Relaxed structures: F-43m AlAs(100) on I4mm Pb2ZrTiO6(110) [perovskite (100)]

2 cells of AlAs(100) on 1 of Pb2ZrTiO6(110), with [001] along [1-11]; the film is strained by +3.4% and +0.3% in the plane and −1.8% along its normal. The learned potential PET-MAD placed the film on the substrate, for up to three pairs of terminations. DFT then relaxed up to 6 Å on each side of the interface, with the rest of the substrate held and the rest of the film rigid, and the same atoms of each slab alone.

The strained slab of F-43m AlAs(100) alone (14 Al and 14 As atoms), relaxed in r2SCAN+rVV10:
28
Lattice="5.7721 0 0 -0.1768 5.7694 0 0 0 30.24" pbc="T T F"
As 4.888 0.811 6.675
As 1.526 3.295 6.676
Al 3.117 4.939 6.749
Al 3.208 2.054 8.124
Al 0.233 4.939 8.124
As 1.817 0.604 9.566
As 4.601 3.503 9.566
Al 0.322 2.052 10.922
Al 3.12 4.937 10.935
As 4.697 0.608 12.342
As 1.722 3.493 12.342
Al 3.21 2.05 13.71
Al 0.235 4.935 13.71
As 1.811 0.608 15.124
As 4.608 3.493 15.124
Al 0.324 2.05 16.492
Al 3.122 4.935 16.492
As 4.697 0.608 17.906
As 1.722 3.493 17.906
Al 3.21 2.05 19.274
Al 0.235 4.935 19.274
As 1.8 0.593 20.685
As 4.622 3.505 20.69
Al 0.323 2.044 22.091
Al 3.118 4.934 22.094
Al 0.219 4.926 23.192
As 4.538 0.758 23.545
As 1.869 3.343 23.541

The interface (14 Al, 14 As, 30 O, 10 Pb, 5 Ti and 5 Zr atoms), relaxed in r2SCAN+rVV10:
78
Lattice="5.7721 0 0 -0.1768 5.7694 0 0 0 51.2" pbc="T T F"
O 0.216 2.483 6.793
O 3.113 5.479 6.8
O 3.178 2.519 6.879
Zr 1.514 4.131 6.876
O 0.097 5.491 6.857
Ti 4.5 1.241 6.976
Pb 4.305 4.229 8.644
Pb 1.519 1.359 8.669
O 4.66 1.079 8.771
O 1.671 3.965 8.823
O 0.354 2.541 10.841
O 3.076 2.591 10.804
Ti 1.515 4.126 10.844
O 3.079 5.32 10.838
O 0.221 5.396 10.827
Zr 4.483 1.246 10.852
Pb 1.448 1.395 12.828
O 1.716 3.934 12.769
Pb 4.246 4.279 12.828
O 4.691 1.049 12.886
Ti 4.495 1.239 14.837
O 0.276 2.449 14.837
O 3.178 2.515 14.837
Zr 1.508 4.136 14.837
O 3.156 5.418 14.837
O 0.105 5.496 14.837
O 4.691 1.049 16.787
Pb 1.448 1.395 16.846
Pb 4.246 4.279 16.846
O 1.716 3.934 16.905
Zr 4.482 1.251 18.855
O 0.358 2.534 18.855
O 3.08 2.611 18.855
Ti 1.52 4.124 18.855
O 3.074 5.334 18.855
O 0.204 5.4 18.855
Pb 1.445 1.381 20.83
O 1.679 3.941 20.806
O 4.737 1.015 20.912
Pb 4.3 4.314 20.863
O 3.213 2.587 22.828
Ti 4.468 1.284 22.881
O 0.345 2.389 22.866
Zr 1.56 4.086 22.867
O 0.088 5.381 22.894
O 3.128 5.442 22.87
O 4.728 1.027 24.708
Pb 4.339 4.509 24.805
Pb 1.22 1.315 24.875
O 1.691 3.918 25.041
Al 1.756 3.906 26.799
As 0.3 2.244 27.649
As 3.368 5.42 27.634
Al 1.928 0.964 29.048
Al 4.682 3.825 29.04
As 0.358 5.25 30.443
As 3.332 2.372 30.481
Al 4.827 0.921 31.822
Al 1.839 3.817 31.825
As 0.449 2.367 33.237
As 3.246 5.252 33.237
Al 1.936 0.924 34.606
Al 4.734 3.809 34.606
As 3.335 2.367 36.019
As 0.36 5.252 36.019
Al 4.823 0.924 37.388
Al 1.848 3.809 37.388
As 0.449 2.367 38.801
As 3.246 5.252 38.801
Al 1.936 0.924 40.17
Al 4.734 3.809 40.17
As 3.349 2.378 41.586
As 0.35 5.236 41.581
Al 4.822 0.918 42.986
Al 1.844 3.808 42.989
Al 4.717 3.8 44.087
As 0.596 2.217 44.436
As 3.088 5.401 44.44

The interface (14 Al, 14 As, 30 O, 10 Pb, 5 Ti and 5 Zr atoms), relaxed in r2SCAN+rVV10:
78
Lattice="5.7721 0 0 -0.1768 5.7694 0 0 0 51.84" pbc="T T F"
O 0.216 2.483 6.604
O 3.113 5.479 6.612
O 3.178 2.519 6.69
Zr 1.514 4.131 6.687
O 0.097 5.491 6.668
Ti 4.5 1.241 6.787
Pb 1.519 1.359 8.48
Pb 4.305 4.229 8.455
O 4.66 1.079 8.582
O 1.671 3.965 8.635
O 3.076 2.591 10.615
O 3.079 5.32 10.649
O 0.221 5.396 10.638
Zr 4.483 1.246 10.664
O 0.354 2.541 10.653
Ti 1.515 4.126 10.655
Pb 1.448 1.395 12.639
O 1.716 3.934 12.58
Pb 4.246 4.279 12.639
O 4.691 1.049 12.698
Ti 4.495 1.239 14.648
O 0.276 2.449 14.648
O 3.178 2.515 14.648
Zr 1.508 4.136 14.648
O 3.156 5.418 14.648
O 0.105 5.496 14.648
O 4.691 1.049 16.598
Pb 1.448 1.395 16.657
O 1.716 3.934 16.716
Pb 4.246 4.279 16.657
Zr 4.482 1.251 18.666
O 0.358 2.534 18.666
O 3.08 2.611 18.666
Ti 1.52 4.124 18.666
O 3.074 5.334 18.666
O 0.204 5.4 18.666
O 1.718 4.07 20.64
Pb 4.223 4.244 20.629
O 4.712 0.913 20.709
Pb 1.449 1.332 20.659
O 3.119 2.494 22.448
O 0.284 2.427 22.477
Ti 4.442 1.26 22.623
Zr 1.547 4.034 22.721
O 3.157 5.417 22.829
O 0.138 5.428 22.925
O 4.676 1.575 24.469
Pb 1.297 1.162 24.677
Pb 4.331 4.231 24.708
O 1.823 3.658 24.912
As 3.918 0.906 26.068
Al 1.671 3.971 26.684
Al 5.754 0.002 27.359
As 1.064 1.996 28.251
As 3.604 4.585 28.304
Al 2.487 0.472 29.631
Al 5.215 3.246 29.644
As 0.847 4.773 31.017
As 3.852 1.851 31.105
Al 5.325 0.422 32.425
Al 2.35 3.307 32.425
As 0.951 1.865 33.839
As 3.749 4.75 33.839
Al 2.438 0.422 35.207
Al 5.236 3.307 35.207
As 3.837 1.865 36.62
As 0.863 4.75 36.62
Al 5.325 0.422 37.989
Al 2.35 3.307 37.989
As 0.951 1.865 39.402
As 3.749 4.75 39.402
Al 2.454 0.407 40.758
Al 5.22 3.324 40.766
As 3.834 1.86 42.187
As 0.866 4.752 42.188
Al 1.985 2.927 43.449
Al 5.695 0.801 43.45
As 0.912 1.905 45.24

The strained slab of F-43m AlAs(100) alone (14 Al and 14 As atoms), relaxed in r2SCAN+rVV10:
28
Lattice="5.7721 0 0 -0.1768 5.7694 0 0 0 33.6" pbc="T T F"
As 3.816 1.873 6.781
Al 4.888 0.834 8.534
Al 2.745 2.911 8.535
As 0.931 1.872 9.838
As 3.729 4.757 9.839
Al 2.4 0.411 11.225
Al 5.237 3.335 11.225
As 3.82 1.871 12.626
As 0.846 4.756 12.657
Al 5.308 0.429 14.002
Al 2.334 3.313 14.002
As 0.934 1.872 15.416
As 3.732 4.756 15.416
Al 2.422 0.429 16.784
Al 5.22 3.313 16.784
As 3.82 1.872 18.198
As 0.846 4.756 18.198
Al 5.308 0.429 19.566
Al 2.334 3.313 19.566
As 0.934 1.872 20.98
As 3.732 4.756 20.98
Al 2.437 0.413 22.335
Al 5.203 3.33 22.343
As 3.817 1.867 23.764
As 0.85 4.758 23.765
Al 5.679 0.807 25.027
Al 1.969 2.934 25.026
As 0.896 1.912 26.817
